Relaxed point defects in SiGe2Se6 (I-42d)

Each is one defect in a periodic cell, named by the atoms that it adds and removes. Nearby atoms may have rearranged, and its site needn't be the most stable one. Unless it was free, the lattice is the bulk crystal's, which may come from another functional.

Ge in place of one Se atom (Ge17Se47Si8, charge -2), relaxed in r2SCAN+rVV10:
72
Lattice="0 -11.5975 0 11.5975 0 0 -2.8994 2.8994 14.1987" pbc="T T T"
Si 11.568 -5.829 0.031
Si 5.77 -5.758 0.062
Si 5.852 0.009 0.134
Se 10.084 -1.629 0.731
Se 7.201 -4.356 1.14
Se 7.361 -10.224 1.192
Ge 1.066 -10.021 1.198
Se 4.375 -7.192 1.155
Se 10.135 -7.185 1.172
Se 1.366 -4.416 1.162
Se 4.453 -1.355 1.276
Ge 9.081 -0.056 2.156
Ge 2.788 0.105 2.301
Ge 2.87 -5.814 2.376
Ge 8.617 -5.797 2.422
Se 10.878 -10.299 2.942
Se 10.125 -4.302 3.512
Se 4.323 -10.187 3.639
Se 1.461 -7.253 3.611
Se 4.336 -4.404 3.573
Se 1.48 -1.482 3.576
Se 7.539 -1.189 3.599
Se 7.21 -7.11 3.714
Ge 8.717 -8.936 4.543
Ge 2.921 -2.895 4.74
Ge 2.927 -8.708 4.802
Ge 8.751 -2.853 4.764
Se 4.466 -1.482 5.892
Se 1.396 -10.077 6.008
Se 10.097 -7.357 5.965
Se 1.457 -4.319 5.986
Se 7.225 -4.249 5.959
Se 10.254 -1.494 6.007
Se 7.068 -10.088 6.082
Se 4.335 -7.277 6.063
Si -0.053 -8.652 7.061
Si 0.061 -2.912 7.097
Si 5.801 -2.874 7.091
Si 5.734 -8.707 7.172
Se -1.365 -4.303 8.21
Se 4.379 -4.255 8.228
Se 1.458 -1.513 8.236
Se -1.402 1.479 8.207
Se 1.378 -7.332 8.279
Se 7.135 -7.269 8.285
Se 7.161 -1.486 8.269
Se 4.309 1.565 8.398
Ge 0.001 -5.803 9.444
Ge 0.009 -0.014 9.388
Ge 5.752 -5.761 9.463
Ge 5.738 0.007 9.457
Se -1.462 -7.207 10.649
Se -1.415 -1.5 10.563
Se 7.263 1.374 10.638
Se 4.27 -7.167 10.678
Se 1.399 -4.362 10.711
Se 7.217 -4.334 10.654
Se 4.326 -1.423 10.717
Se 1.411 1.416 10.654
Ge 8.631 -5.816 11.842
Ge 8.756 -0.066 11.784
Ge 2.847 -5.77 11.944
Ge 2.849 0.012 11.895
Se 7.242 -7.43 12.851
Se -1.442 1.448 12.938
Se 7.332 -1.554 13
Se -1.551 -4.328 13.07
Se 4.259 -4.264 13.116
Se 1.457 -1.486 13.11
Se 4.256 1.519 13.063
Se 1.51 -7.301 13.203
Si 8.673 2.78 14.069

Ge in place of one Se atom (Ge17Se47Si8, charge -1, atomic moments summing to 0.6 μB), loosely relaxed in r2SCAN+rVV10:
72
Lattice="0 -11.5975 0 11.5975 0 0 -2.8994 2.8994 14.1987" pbc="T T T"
Si 0.037 -5.858 0.019
Si 5.794 -5.772 0.022
Si 5.746 -11.574 0.081
Se 10.021 -1.618 0.784
Se 7.213 -4.364 1.115
Se 7.256 -10.233 1.175
Se 4.419 -7.193 1.159
Se 10.182 -7.211 1.153
Se 1.398 -4.424 1.151
Se 4.282 -1.279 1.212
Ge 0.793 -9.901 1.441
Ge 8.839 -0.142 2.172
Ge 8.68 -5.781 2.346
Ge 2.687 0.194 2.342
Ge 2.924 -5.794 2.365
Se 10.568 -10.452 3.229
Se 10.137 -4.31 3.507
Se 4.321 -10.187 3.631
Se 1.524 -7.215 3.633
Se 7.298 -7.202 3.598
Se 4.361 -4.353 3.553
Se 1.456 -1.477 3.584
Se 7.362 -1.348 3.585
Ge 8.835 -8.759 4.643
Ge 2.917 -2.887 4.739
Ge 2.98 -8.678 4.812
Ge 8.714 -2.899 4.756
Se 4.453 -1.498 5.93
Se 1.419 -10.055 5.983
Se 7.222 -10.087 5.974
Se 4.433 -7.272 6.046
Se 10.22 -7.264 5.976
Se 1.447 -4.308 5.982
Se 7.218 -4.308 5.96
Se 10.202 -1.516 5.992
Si 5.855 -8.704 7.114
Si 0.013 -8.648 7.098
Si 0.038 -2.909 7.089
Si 5.811 -2.906 7.089
Se -1.373 -4.298 8.226
Se 4.405 -4.29 8.235
Se 1.436 -1.494 8.206
Se -1.389 1.505 8.193
Se 1.42 -7.306 8.295
Se 7.215 -7.29 8.286
Se 7.201 -1.521 8.25
Se 4.422 1.519 8.263
Ge 0.013 0.003 9.386
Ge 5.793 -0.019 9.441
Ge 0.009 -5.79 9.455
Ge 5.788 -5.797 9.454
Se -1.44 -7.224 10.646
Se 4.29 -7.2 10.649
Se 7.246 -4.358 10.643
Se -1.41 -1.441 10.606
Se 1.438 1.427 10.625
Se 1.432 -4.341 10.672
Se 4.336 -1.418 10.685
Se 7.249 1.381 10.666
Ge 8.641 -5.845 11.844
Ge 8.758 -0.017 11.843
Ge 2.867 -5.771 11.892
Ge 2.854 0.007 11.871
Se 7.205 -7.426 12.842
Se 7.371 -1.59 13.006
Se 1.468 -7.262 13.121
Se -1.505 -4.415 13.098
Se 4.284 -4.281 13.084
Se 1.47 -1.496 13.089
Se -1.488 1.51 13.055
Se 4.207 1.523 13.089
Si 8.588 2.841 14.163
